Relaxed structures from a DFT study of Co on Sc's site at the antiphase boundary on (111) in Al3Sc (Pm-3m)

They can include metastable forms and reference structures, such as a clean host or a free molecule. Learned potentials proposed many of the starting structures, and made any amorphous part.

A guest at one site (Al90CoSc29, net moment 0.7 μB), relaxed in r2SCAN:
120
Lattice="8.6692 -5.0052 0 0 10.0104 0 -1.3245 -0.7647 23.8138" pbc="T T T"
Al 8.594 -3.385 1.225
Sc 5.723 -3.336 1.202
Al 4.269 -0.863 1.218
Al 7.16 -0.848 1.228
Sc 2.797 1.615 1.211
Al 1.387 4.129 1.218
Sc -0.027 6.625 1.202
Al 2.846 6.625 1.228
Al 1.365 9.135 1.225
Al 5.716 1.666 1.27
Al 4.301 4.117 1.27
Al 7.104 4.102 1.327
Co 5.237 3.024 3.306
Al 7.139 -4.269 3.581
Sc 2.844 -1.711 3.558
Al 5.726 -1.711 3.571
Al 1.383 0.798 3.576
Al 4.276 0.814 3.57
Al 7.104 0.914 3.566
Sc -0.06 3.318 3.558
Al 2.843 3.297 3.57
Al 4.344 5.695 3.566
Al 1.381 5.815 3.571
Al -0.128 8.318 3.581
Al 4.34 2.506 5.807
Al 7.139 2.513 5.842
Al 5.746 4.926 5.842
Al 4.29 -2.559 5.915
Al 7.184 -2.539 5.92
Sc 5.727 -0.072 5.942
Al 2.853 -0.025 5.91
Al 1.405 2.483 5.91
Al -0.072 4.994 5.915
Sc 2.802 4.996 5.942
Al 1.393 7.491 5.92
Sc -0.016 -0.009 5.952
Sc 5.738 -3.361 8.304
Al 1.394 -0.861 8.297
Al 4.304 -0.854 8.289
Al 7.172 -0.855 8.291
Al -0.048 1.638 8.297
Sc 2.849 1.645 8.281
Al 5.731 1.641 8.259
Al 4.287 4.142 8.259
Al 1.412 4.154 8.289
Al 7.196 4.155 8.27
Sc -0.042 6.65 8.304
Al 2.846 6.639 8.291
Sc 5.751 3.32 10.536
Sc 2.864 -1.687 10.564
Sc -0.029 3.324 10.564
Al 1.413 0.816 10.72
Al 7.184 0.815 10.714
Al 4.297 5.814 10.714
Al 7.199 -4.184 10.771
Al 5.755 -1.686 10.774
Al 4.31 0.826 10.767
Al 2.87 3.32 10.767
Al 1.417 5.827 10.774
Al -0.024 8.326 10.771
Al 4.378 -2.477 13.077
Al 0.053 0.03 13.13
Al 2.938 0.022 13.073
Al 5.834 0.031 13.131
Al 1.489 2.533 13.073
Al 7.266 2.534 13.074
Al 0.044 5.03 13.077
Al 2.943 5.037 13.131
Al 5.827 5.026 13.074
Sc 7.273 -2.477 13.278
Sc 4.384 2.531 13.281
Sc 1.491 7.537 13.278
Sc 4.394 -0.798 15.55
Sc 1.506 4.204 15.55
Al 5.828 -3.309 15.558
Al 1.508 -0.791 15.556
Al 7.288 -0.791 15.556
Al 0.069 1.702 15.556
Al 2.938 1.696 15.56
Al 5.847 1.702 15.558
Al 4.398 4.213 15.558
Sc 7.284 4.206 15.554
Al 0.048 6.702 15.558
Al 2.959 6.707 15.556
Al 7.286 -4.134 17.936
Al 2.942 -1.638 17.929
Al 5.841 -1.633 17.934
Sc 1.507 0.87 17.919
Al 4.397 0.87 17.938
Sc 7.287 0.87 17.918
Al 0.052 3.367 17.929
Al 2.952 3.373 17.938
Al 5.834 3.368 17.938
Al 1.506 5.875 17.934
Sc 4.397 5.876 17.918
Al 0.063 8.377 17.936
Al 4.397 -2.462 20.292
Sc 7.286 -2.466 20.313
Al 0.059 0.034 20.298
Al 2.953 0.035 20.299
Al 5.836 0.034 20.3
Al 1.507 2.539 20.299
Sc 4.396 2.538 20.336
Al 7.285 2.543 20.297
Al 0.066 5.038 20.292
Al 2.948 5.037 20.3
Al 5.845 5.037 20.297
Sc 1.508 7.543 20.313
Al 5.84 -3.303 22.665
Al 1.498 -0.802 22.667
Sc 4.393 -0.796 22.676
Al 7.284 -0.802 22.664
Al 0.055 1.699 22.667
Al 2.945 1.701 22.684
Al 5.833 1.706 22.694
Sc 1.507 4.202 22.676
Al 4.394 4.198 22.694
Sc 7.275 4.2 22.676
Al 0.059 6.709 22.665
Al 2.948 6.709 22.664

A guest at one site (Al90CoSc29, net moment 2.1 μB), relaxed in r2SCAN:
120
Lattice="8.6692 -5.0052 0 0 10.0104 0 -1.3245 -0.7647 23.8138" pbc="T T T"
Sc 5.72 -3.372 1.212
Al 1.385 -0.869 1.212
Al 4.276 -0.869 1.214
Al 7.166 -0.87 1.21
Al -0.06 1.634 1.212
Sc 2.83 1.634 1.229
Al 5.72 1.635 1.213
Al 1.386 4.137 1.214
Al 4.276 4.136 1.213
Al 7.164 4.136 1.211
Sc -0.06 6.64 1.212
Al 2.83 6.641 1.21
Al 7.159 -4.204 3.585
Sc 2.83 -1.7 3.568
Al 5.719 -1.709 3.583
Al 1.388 0.801 3.597
Al 4.27 0.8 3.595
Al 7.169 0.801 3.583
Sc -0.057 3.301 3.568
Al 2.828 3.298 3.595
Sc 5.713 3.298 3.572
Al 1.38 5.807 3.583
Al 4.278 5.808 3.583
Al -0.062 8.302 3.585
Al 4.271 -2.521 5.95
Sc -0.082 -0.047 5.95
Sc 5.743 -0.048 5.947
Al -0.048 4.96 5.95
Sc 2.83 4.997 5.947
Al 7.188 -2.534 5.955
Al 2.832 -0.005 5.974
Al 1.411 2.455 5.974
Al 4.253 2.456 5.99
Al 7.148 2.466 5.956
Al 5.71 4.958 5.956
Al 1.399 7.492 5.955
Co 2.835 1.637 8.087
Sc 5.725 -3.37 8.311
Al 7.149 -0.858 8.311
Al 1.429 -0.804 8.301
Al 4.253 -0.788 8.308
Al 0.018 1.639 8.301
Al 5.644 1.631 8.311
Al 1.444 4.078 8.308
Al 4.234 4.073 8.311
Al 7.196 4.155 8.305
Sc -0.056 6.643 8.311
Al 2.831 6.621 8.311
Sc 2.853 -1.72 10.577
Al 1.455 0.84 10.62
Sc -0.063 3.331 10.577
Sc 5.781 3.338 10.578
Al 4.281 0.836 10.708
Al 7.171 0.819 10.714
Al 2.865 3.29 10.708
Al 4.295 5.801 10.714
Al 7.207 -4.178 10.767
Al 5.74 -1.692 10.758
Al 1.404 5.817 10.758
Al -0.015 8.33 10.767
Al 2.912 0.017 13.05
Al 1.47 2.514 13.05
Al 4.363 -2.482 13.076
Al 0.049 0.028 13.108
Al 5.817 0.026 13.116
Al 7.256 2.517 13.078
Al 0.032 5.02 13.076
Al 2.932 5.025 13.116
Al 5.807 5.026 13.078
Sc 4.36 2.517 13.241
Sc 7.256 -2.484 13.278
Sc 1.477 7.526 13.278
Sc 4.386 -0.803 15.544
Al 7.279 -0.793 15.548
Al 5.84 1.698 15.539
Sc 1.498 4.2 15.544
Al 4.39 4.208 15.539
Sc 7.281 4.204 15.534
Al 2.953 6.7 15.548
Al 5.819 -3.313 15.556
Al 1.504 -0.798 15.552
Al 0.061 1.701 15.552
Al 2.936 1.695 15.55
Al 0.041 6.696 15.556
Al 7.28 -4.136 17.923
Al 2.939 -1.641 17.92
Al 5.836 -1.635 17.925
Sc 1.505 0.869 17.916
Al 4.392 0.871 17.922
Sc 7.281 0.868 17.912
Al 0.048 3.366 17.92
Al 2.95 3.368 17.922
Al 5.825 3.363 17.915
Al 1.502 5.871 17.925
Sc 4.392 5.872 17.912
Al 0.059 8.373 17.923
Al 4.396 -2.463 20.286
Sc 7.286 -2.468 20.302
Al 0.057 0.033 20.29
Al 2.955 0.033 20.287
Al 5.838 0.033 20.289
Al 1.506 2.542 20.287
Sc 4.395 2.538 20.301
Al 7.285 2.542 20.285
Al 0.065 5.038 20.286
Al 2.947 5.039 20.289
Al 5.844 5.038 20.285
Sc 1.506 7.544 20.302
Al 5.84 -3.301 22.658
Al 1.505 -0.801 22.662
Sc 4.397 -0.799 22.659
Al 7.285 -0.801 22.658
Al 0.059 1.704 22.662
Al 2.952 1.704 22.661
Al 5.839 1.705 22.658
Sc 1.506 4.207 22.659
Al 4.396 4.204 22.658
Sc 7.284 4.205 22.659
Al 0.061 6.708 22.658
Al 2.949 6.709 22.658

A guest at one site (Al90CoSc29, net moment 0.7 μB), relaxed in r2SCAN:
120
Lattice="8.6692 -5.0052 0 0 10.0104 0 -1.3245 -0.7647 23.8138" pbc="T T T"
Co 2.407 1.39 0.741
Sc 5.726 -3.354 1.205
Al 7.172 -0.861 1.203
Al 1.412 -0.825 1.197
Al 4.206 -0.751 1.204
Al -0.009 1.635 1.197
Al 5.642 1.647 1.224
Al 1.453 4.018 1.204
Al 4.247 4.063 1.224
Al 7.168 4.139 1.213
Sc -0.042 6.636 1.205
Al 2.84 6.642 1.203
Al 1.47 0.849 3.45
Al 4.256 0.846 3.513
Al 2.861 3.263 3.513
Al 7.194 -4.188 3.554
Sc 2.843 -1.734 3.561
Al 5.715 -1.683 3.563
Al 7.173 0.817 3.562
Sc -0.08 3.329 3.561
Sc 5.768 3.33 3.572
Al 1.4 5.791 3.563
Al 4.294 5.803 3.562
Al -0.03 8.324 3.554
Al 4.293 -2.522 5.927
Al 7.191 -2.523 5.928
Sc -0.038 -0.022 5.929
Al 2.85 -0.024 5.899
Sc 5.741 -0.023 5.949
Al 1.404 2.48 5.899
Al 4.309 2.488 5.917
Al 7.183 2.479 5.932
Al -0.037 4.979 5.927
Sc 2.85 4.984 5.949
Al 5.738 4.981 5.932
Al 1.41 7.489 5.928
Sc 5.738 -3.36 8.307
Al 1.398 -0.857 8.297
Al 7.175 -0.859 8.308
Al 4.305 -0.85 8.3
Al -0.043 1.639 8.297
Sc 2.85 1.646 8.271
Al 5.736 1.64 8.302
Al 4.288 4.147 8.302
Al 1.417 4.153 8.3
Al 7.199 4.156 8.306
Sc -0.041 6.649 8.307
Al 2.844 6.643 8.308
Sc 2.861 -1.688 10.581
Sc -0.031 3.321 10.581
Sc 5.751 3.32 10.582
Al 1.407 0.812 10.708
Al 7.184 0.813 10.724
Al 4.296 5.815 10.724
Al 7.198 -4.183 10.78
Al 5.755 -1.688 10.781
Al 4.305 0.823 10.772
Al 2.865 3.317 10.772
Al 1.415 5.828 10.781
Al -0.024 8.325 10.78
Al 4.373 -2.477 13.086
Al 0.051 0.03 13.137
Al 2.93 0.02 13.08
Al 5.831 0.029 13.141
Al 1.483 2.528 13.08
Al 7.264 2.529 13.085
Al 0.041 5.026 13.086
Al 2.941 5.035 13.141
Al 5.822 5.027 13.085
Sc 7.267 -2.478 13.288
Sc 4.377 2.527 13.285
Sc 1.488 7.533 13.288
Al 5.821 -3.312 15.563
Al 1.504 -0.797 15.564
Sc 4.39 -0.802 15.555
Al 7.281 -0.795 15.563
Al 0.062 1.701 15.564
Al 2.935 1.695 15.569
Al 5.842 1.7 15.564
Sc 1.5 4.203 15.555
Al 4.393 4.209 15.564
Sc 7.28 4.203 15.557
Al 0.042 6.697 15.563
Al 2.952 6.703 15.563
Al 7.276 -4.141 17.938
Al 2.934 -1.643 17.933
Al 5.835 -1.638 17.935
Sc 1.499 0.865 17.935
Al 4.388 0.87 17.939
Sc 7.279 0.865 17.924
Al 0.044 3.362 17.933
Al 2.947 3.365 17.939
Al 5.82 3.36 17.935
Al 1.499 5.872 17.935
Sc 4.388 5.871 17.924
Al 0.052 8.372 17.938
Al 4.39 -2.469 20.294
Sc 7.278 -2.472 20.312
Al 0.039 0.022 20.294
Al 2.942 0.029 20.312
Al 5.828 0.03 20.301
Al 1.496 2.533 20.312
Sc 4.374 2.525 20.328
Al 7.268 2.533 20.294
Al 0.056 5.036 20.294
Al 2.94 5.032 20.301
Al 5.827 5.028 20.294
Sc 1.498 7.539 20.312
Al 5.833 -3.31 22.662
Al 1.491 -0.801 22.663
Sc 4.415 -0.815 22.658
Al 7.29 -0.812 22.674
Al 0.052 1.692 22.663
Al 5.809 1.694 22.68
Sc 1.502 4.231 22.658
Al 4.372 4.184 22.68
Sc 7.247 4.184 22.658
Al 0.049 6.706 22.662
Al 2.942 6.719 22.674
Al 2.866 1.655 22.769

A guest at one site (Al90CoSc29, net moment 1.6 μB), relaxed in r2SCAN:
120
Lattice="8.6692 -5.0052 0 0 10.0104 0 -1.3245 -0.7647 23.8138" pbc="T T T"
Sc 5.721 -3.376 1.207
Al 1.386 -0.874 1.211
Al 4.276 -0.874 1.211
Al 7.164 -0.874 1.21
Al -0.059 1.628 1.211
Sc 2.831 1.629 1.205
Al 5.721 1.629 1.215
Al 1.386 4.131 1.211
Al 4.276 4.132 1.215
Al 7.166 4.131 1.215
Sc -0.058 6.633 1.207
Al 2.831 6.632 1.21
Al 7.161 -4.212 3.585
Sc 2.827 -1.71 3.569
Al 5.717 -1.712 3.584
Al 1.386 0.794 3.579
Al 4.272 0.795 3.584
Al 7.166 0.795 3.585
Sc -0.062 3.294 3.569
Al 2.83 3.293 3.584
Sc 5.721 3.297 3.589
Al 1.381 5.798 3.584
Al 4.277 5.799 3.585
Al -0.061 8.299 3.585
Al 4.274 -2.54 5.943
Al 7.168 -2.535 5.95
Al 2.826 -0.046 5.943
Al 1.379 2.462 5.943
Al -0.058 4.962 5.943
Al 1.394 7.466 5.95
Sc -0.071 -0.047 5.971
Sc 5.718 -0.029 5.967
Al 4.286 2.469 5.97
Al 7.159 2.464 5.971
Sc 2.839 4.957 5.967
Al 5.719 4.959 5.971
Sc 5.718 -3.343 8.317
Al 1.359 -0.881 8.334
Al 4.3 -0.846 8.328
Al 7.145 -0.849 8.329
Al -0.079 1.609 8.334
Sc 2.796 1.608 8.304
Al 1.423 4.138 8.328
Sc -0.03 6.614 8.317
Al 2.843 6.603 8.33
Al 5.718 1.664 8.371
Al 4.305 4.111 8.371
Al 7.149 4.121 8.396
Co 5.73 3.3 10.319
Sc 2.872 -1.712 10.581
Sc -0.042 3.334 10.581
Al 1.402 0.803 10.72
Al 4.343 0.884 10.746
Al 2.942 3.31 10.746
Al 7.165 -4.261 10.765
Al 5.754 -1.696 10.774
Al 7.112 0.939 10.756
Al 4.374 5.68 10.757
Al 1.413 5.822 10.773
Al -0.102 8.327 10.765
Al 4.371 -2.473 13.056
Al 0.055 0.026 13.096
Al 2.959 0.041 13.056
Al 5.853 0.01 13.112
Al 1.52 2.533 13.056
Al 7.269 2.536 13.081
Al 0.049 5.013 13.055
Al 5.836 5.019 13.081
Al 2.94 5.055 13.112
Sc 4.434 2.555 13.189
Sc 7.277 -2.508 13.253
Sc 1.471 7.548 13.253
Al 5.826 -3.316 15.535
Al 1.512 -0.795 15.531
Sc 4.399 -0.801 15.534
Al 7.291 -0.799 15.528
Al 0.072 1.698 15.531
Al 2.952 1.699 15.503
Al 5.84 1.696 15.531
Sc 1.51 4.202 15.534
Al 4.393 4.201 15.531
Sc 7.28 4.198 15.518
Al 0.046 6.695 15.535
Al 2.959 6.705 15.528
Al 7.288 -4.138 17.911
Al 2.948 -1.639 17.911
Al 5.846 -1.64 17.913
Sc 1.512 0.867 17.89
Al 4.4 0.873 17.909
Sc 7.288 0.863 17.897
Al 0.06 3.364 17.911
Al 2.961 3.366 17.909
Al 5.834 3.363 17.911
Al 1.508 5.874 17.913
Sc 4.397 5.872 17.897
Al 0.065 8.372 17.911
Al 4.4 -2.468 20.277
Sc 7.29 -2.471 20.292
Al 0.06 0.029 20.276
Al 2.956 0.03 20.276
Al 5.842 0.031 20.279
Al 1.509 2.536 20.276
Sc 4.399 2.534 20.295
Al 7.288 2.537 20.276
Al 0.068 5.036 20.277
Al 2.953 5.035 20.279
Al 5.846 5.035 20.276
Sc 1.51 7.54 20.292
Al 5.841 -3.307 22.652
Al 1.507 -0.804 22.651
Sc 4.397 -0.803 22.655
Al 7.288 -0.804 22.652
Al 0.062 1.699 22.651
Al 2.953 1.699 22.653
Al 5.842 1.699 22.653
Sc 1.508 4.2 22.655
Al 4.397 4.201 22.653
Sc 7.287 4.201 22.654
Al 0.062 6.703 22.652
Al 2.953 6.704 22.652

A guest at one site (Al90CoSc29, net moment 0.9 μB), relaxed in r2SCAN:
120
Lattice="8.6692 -5.0052 0 0 10.0104 0 -1.3245 -0.7647 23.8138" pbc="T T T"
Sc 5.717 -3.373 1.208
Al 1.382 -0.87 1.207
Al 4.273 -0.869 1.209
Al 7.164 -0.87 1.207
Al -0.062 1.632 1.207
Sc 2.83 1.634 1.212
Al 5.719 1.637 1.21
Al 1.384 4.135 1.209
Al 4.278 4.134 1.21
Al 7.161 4.134 1.211
Sc -0.062 6.637 1.208
Al 2.828 6.639 1.207
Al 7.151 -4.213 3.578
Sc 2.826 -1.705 3.56
Al 5.718 -1.712 3.576
Al 1.376 0.794 3.566
Al 4.266 0.797 3.587
Al 7.164 0.8 3.579
Sc -0.064 3.299 3.56
Al 2.823 3.296 3.587
Sc 5.702 3.292 3.58
Al 1.377 5.808 3.576
Al 4.275 5.804 3.579
Al -0.073 8.299 3.578
Al 4.273 -2.524 5.948
Al 7.179 -2.534 5.944
Sc -0.081 -0.047 5.939
Al 2.831 -0.035 5.922
Sc 5.746 -0.048 5.94
Al 1.385 2.469 5.922
Al -0.049 4.962 5.948
Sc 2.832 5 5.94
Al 1.395 7.484 5.944
Al 4.209 2.43 6.027
Al 7.139 2.468 5.962
Al 5.708 4.948 5.962
Co 2.517 1.453 7.785
Sc 5.741 -3.352 8.308
Al 1.442 -0.796 8.286
Al 7.162 -0.85 8.308
Al 4.23 -0.74 8.303
Al 0.031 1.646 8.286
Al 5.635 1.647 8.323
Al 1.474 4.033 8.303
Al 4.244 4.056 8.323
Al 7.211 4.163 8.306
Sc -0.032 6.648 8.308
Al 2.845 6.627 8.308
Sc 2.867 -1.719 10.586
Al 1.502 0.867 10.552
Sc -0.054 3.342 10.586
Sc 5.808 3.353 10.588
Al 4.307 0.842 10.722
Al 7.197 0.833 10.713
Al 2.883 3.309 10.722
Al 4.32 5.816 10.713
Al 7.238 -4.169 10.758
Al 5.755 -1.685 10.76
Al 1.418 5.827 10.76
Al 0.008 8.353 10.758
Al 4.377 -2.474 13.08
Al 0.069 0.04 13.091
Al 2.923 0.024 13.058
Al 5.824 0.029 13.107
Al 1.482 2.519 13.058
Al 7.269 2.524 13.078
Al 0.046 5.027 13.08
Al 2.938 5.029 13.107
Al 5.821 5.033 13.078
Sc 4.371 2.523 13.249
Sc 7.27 -2.478 13.281
Sc 1.49 7.534 13.281
Sc 4.399 -0.799 15.548
Al 5.852 1.704 15.54
Sc 1.508 4.209 15.548
Al 4.401 4.215 15.54
Sc 7.293 4.21 15.531
Al 5.83 -3.308 15.556
Al 1.516 -0.789 15.553
Al 7.291 -0.787 15.55
Al 0.075 1.707 15.553
Al 2.947 1.701 15.555
Al 0.05 6.703 15.556
Al 2.964 6.707 15.55
Al 7.288 -4.134 17.923
Al 2.945 -1.637 17.92
Al 5.843 -1.632 17.927
Sc 1.511 0.872 17.919
Al 4.399 0.874 17.923
Sc 7.288 0.872 17.912
Al 0.055 3.369 17.92
Al 2.957 3.372 17.923
Al 5.833 3.368 17.914
Al 1.508 5.875 17.927
Sc 4.399 5.876 17.912
Al 0.064 8.378 17.923
Al 4.399 -2.462 20.285
Sc 7.289 -2.467 20.3
Al 0.061 0.035 20.288
Al 2.959 0.035 20.285
Al 5.841 0.035 20.288
Al 1.51 2.545 20.285
Sc 4.4 2.54 20.302
Al 7.289 2.544 20.283
Al 0.068 5.04 20.285
Al 2.951 5.041 20.288
Al 5.848 5.04 20.283
Sc 1.509 7.546 20.3
Al 5.84 -3.301 22.654
Al 1.506 -0.802 22.657
Sc 4.397 -0.798 22.657
Al 7.285 -0.801 22.655
Al 0.059 1.705 22.657
Al 2.954 1.705 22.659
Al 5.84 1.705 22.658
Sc 1.507 4.207 22.657
Al 4.397 4.205 22.658
Sc 7.285 4.206 22.657
Al 0.061 6.708 22.654
Al 2.95 6.709 22.655

A guest at one site (Al90CoSc29, net moment 1.3 μB), relaxed in r2SCAN:
120
Lattice="8.6692 -5.0052 0 0 10.0104 0 -1.3245 -0.7647 23.8138" pbc="T T T"
Sc 5.732 -3.371 1.203
Al 1.403 -0.87 1.222
Al 4.29 -0.868 1.206
Al 7.176 -0.869 1.207
Al -0.045 1.638 1.222
Sc 2.848 1.636 1.197
Al 5.736 1.633 1.21
Al 1.4 4.138 1.206
Al 4.288 4.139 1.21
Al 7.178 4.136 1.229
Sc -0.047 6.638 1.203
Al 2.842 6.637 1.207
Sc 2.878 -1.721 3.547
Sc -0.045 3.342 3.547
Al 7.234 -4.232 3.637
Al 5.751 -1.726 3.589
Al 1.368 0.782 3.614
Al 4.269 0.792 3.582
Al 7.185 0.824 3.589
Al 2.827 3.289 3.582
Sc 5.699 3.283 3.552
Al 1.388 5.832 3.589
Al 4.313 5.799 3.589
Al -0.041 8.369 3.636
Al 7.248 -2.652 5.927
Al 4.286 -2.54 5.93
Al 2.739 -0.034 5.914
Sc 5.736 -0.039 5.943
Al 1.346 2.377 5.914
Al 4.29 2.469 5.941
Al 7.198 2.544 5.941
Al 5.809 4.95 5.941
Al -0.05 4.97 5.93
Sc 2.841 4.975 5.943
Al 1.334 7.592 5.927
Co -0.324 -0.193 6.466
Sc 5.684 -3.366 8.312
Al 4.27 -0.865 8.27
Al 7.16 -0.902 8.279
Al 1.334 -0.845 8.256
Al -0.058 1.567 8.256
Sc 2.854 1.64 8.318
Al 5.715 1.612 8.298
Al 1.392 4.119 8.27
Al 4.26 4.133 8.299
Sc -0.066 6.595 8.312
Al 2.805 6.641 8.278
Al 7.143 4.117 8.364
Sc 2.828 -1.694 10.553
Sc -0.046 3.285 10.554
Sc 5.719 3.294 10.587
Al 1.379 0.788 10.693
Al 7.168 0.78 10.728
Al 4.266 5.807 10.728
Al 7.169 -4.204 10.777
Al 5.729 -1.703 10.769
Al 4.282 0.797 10.777
Al 2.838 3.298 10.777
Al 1.396 5.802 10.769
Al -0.05 8.299 10.776
Al 4.362 -2.483 13.074
Al 0.048 0.02 13.132
Al 2.92 0.006 13.077
Al 5.82 0.017 13.132
Al 1.472 2.514 13.077
Al 7.253 2.514 13.08
Al 0.037 5.007 13.074
Al 2.931 5.02 13.132
Al 5.81 5.013 13.08
Sc 7.256 -2.49 13.273
Sc 4.366 2.513 13.282
Sc 1.479 7.518 13.273
Al 1.503 -0.803 15.549
Sc 4.391 -0.809 15.549
Al 7.283 -0.802 15.549
Al 0.063 1.692 15.549
Sc 1.502 4.196 15.549
Sc 7.28 4.195 15.55
Al 2.953 6.697 15.549
Al 5.822 -3.319 15.553
Al 2.931 1.685 15.556
Al 5.844 1.691 15.553
Al 4.393 4.204 15.553
Al 0.043 6.69 15.553
Al 7.287 -4.14 17.927
Al 2.944 -1.645 17.923
Al 5.845 -1.64 17.926
Sc 1.506 0.862 17.912
Al 4.398 0.866 17.928
Sc 7.289 0.863 17.911
Al 0.054 3.361 17.923
Al 2.955 3.364 17.928
Al 5.831 3.359 17.924
Al 1.508 5.87 17.926
Sc 4.398 5.869 17.911
Al 0.065 8.369 17.927
Al 4.403 -2.468 20.284
Sc 7.294 -2.469 20.299
Al 0.065 0.03 20.291
Al 2.961 0.032 20.285
Al 5.846 0.03 20.287
Al 1.515 2.537 20.285
Sc 4.404 2.535 20.301
Al 7.293 2.537 20.289
Al 0.071 5.035 20.284
Al 2.956 5.036 20.287
Al 5.851 5.036 20.289
Sc 1.515 7.54 20.299
Al 5.852 -3.303 22.654
Al 1.516 -0.803 22.654
Sc 4.406 -0.801 22.658
Al 7.295 -0.801 22.651
Al 0.069 1.702 22.654
Al 2.962 1.702 22.651
Al 5.85 1.702 22.655
Sc 1.516 4.204 22.658
Al 4.406 4.203 22.655
Sc 7.295 4.204 22.678
Al 0.072 6.708 22.654
Al 2.961 6.706 22.651

A guest at one site (Al90CoSc29, net moment 0.6 μB), relaxed in r2SCAN:
120
Lattice="8.6692 -5.0052 0 0 10.0104 0 -1.3245 -0.7647 23.8138" pbc="T T T"
Sc 5.731 -3.322 1.183
Al 1.37 -0.865 1.211
Al 4.282 -0.843 1.218
Al 7.176 -0.839 1.219
Al -0.06 1.643 1.21
Sc 2.807 1.624 1.198
Al 1.423 4.139 1.217
Sc -0.013 6.63 1.195
Al 2.853 6.646 1.212
Al 5.732 1.708 1.325
Al 4.345 4.132 1.29
Al 7.128 4.138 1.278
Al 7.126 -4.254 3.553
Sc 2.822 -1.696 3.55
Al 5.726 -1.716 3.561
Al 1.39 0.808 3.567
Al 4.28 0.799 3.571
Al 7.15 0.829 3.566
Sc -0.04 3.315 3.55
Al 2.963 3.294 3.574
Al 4.337 5.749 3.553
Al 1.39 5.814 3.569
Al -0.185 8.309 3.565
Co 5.655 2.75 3.848
Al 5.729 4.894 5.801
Al 4.284 -2.562 5.903
Al 7.174 -2.553 5.905
Sc 5.722 -0.074 5.931
Sc -0.027 -0.015 5.937
Al 2.838 -0.044 5.914
Al 1.407 2.474 5.903
Al 4.305 2.473 5.882
Al 7.131 2.483 5.855
Al -0.065 4.972 5.91
Sc 2.804 4.989 5.936
Al 1.376 7.482 5.903
Al 7.177 4.137 8.248
Sc 5.727 -3.383 8.284
Al 1.382 -0.872 8.288
Al 4.298 -0.87 8.283
Al 7.163 -0.873 8.284
Al -0.059 1.623 8.288
Sc 2.838 1.631 8.285
Al 5.723 1.624 8.27
Al 1.405 4.146 8.284
Al 4.279 4.131 8.259
Sc -0.058 6.639 8.283
Al 2.835 6.629 8.285
Sc 5.746 3.316 10.539
Sc 2.858 -1.692 10.558
Sc -0.033 3.315 10.558
Al 1.405 0.807 10.711
Al 7.18 0.807 10.702
Al 4.292 5.809 10.706
Al 7.192 -4.188 10.762
Al 5.752 -1.693 10.763
Al 4.304 0.819 10.761
Al 2.864 3.314 10.76
Al 1.411 5.824 10.764
Al -0.029 8.318 10.761
Al 4.378 -2.472 13.067
Al 0.054 0.034 13.12
Al 2.938 0.024 13.068
Al 5.836 0.034 13.12
Al 1.488 2.534 13.066
Al 7.267 2.533 13.065
Al 0.045 5.031 13.067
Al 2.944 5.039 13.12
Al 5.828 5.027 13.066
Sc 7.272 -2.475 13.271
Sc 4.383 2.533 13.272
Sc 1.492 7.538 13.27
Al 1.514 -0.784 15.547
Sc 4.4 -0.79 15.541
Al 7.294 -0.785 15.546
Al 0.074 1.709 15.547
Al 5.853 1.71 15.548
Sc 1.512 4.212 15.539
Al 4.403 4.22 15.548
Sc 7.289 4.213 15.542
Al 0.053 6.708 15.55
Al 2.964 6.715 15.546
Al 5.832 -3.302 15.551
Al 2.943 1.703 15.551
Al 7.294 -4.123 17.924
Al 2.951 -1.626 17.92
Al 5.848 -1.622 17.924
Sc 1.515 0.881 17.909
Al 4.404 0.88 17.931
Sc 7.295 0.881 17.908
Al 0.061 3.378 17.919
Al 2.961 3.383 17.929
Al 5.841 3.379 17.927
Al 1.514 5.886 17.923
Sc 4.405 5.889 17.906
Al 0.07 8.388 17.924
Sc 7.299 -2.45 20.302
Al 4.407 -2.444 20.281
Al 0.071 0.049 20.284
Al 2.965 0.049 20.29
Al 5.847 0.048 20.292
Al 1.519 2.555 20.287
Sc 4.406 2.553 20.334
Al 7.295 2.556 20.286
Al 0.076 5.053 20.28
Al 2.959 5.053 20.286
Al 5.853 5.054 20.284
Sc 1.517 7.558 20.302
Al 5.854 -3.283 22.651
Al 1.517 -0.786 22.658
Sc 4.406 -0.778 22.674
Al 7.296 -0.786 22.659
Al 0.075 1.723 22.658
Al 2.965 1.722 22.691
Al 5.848 1.722 22.689
Sc 1.519 4.224 22.657
Al 4.407 4.223 22.675
Sc 7.295 4.226 22.653
Al 0.07 6.727 22.656
Al 2.959 6.726 22.651
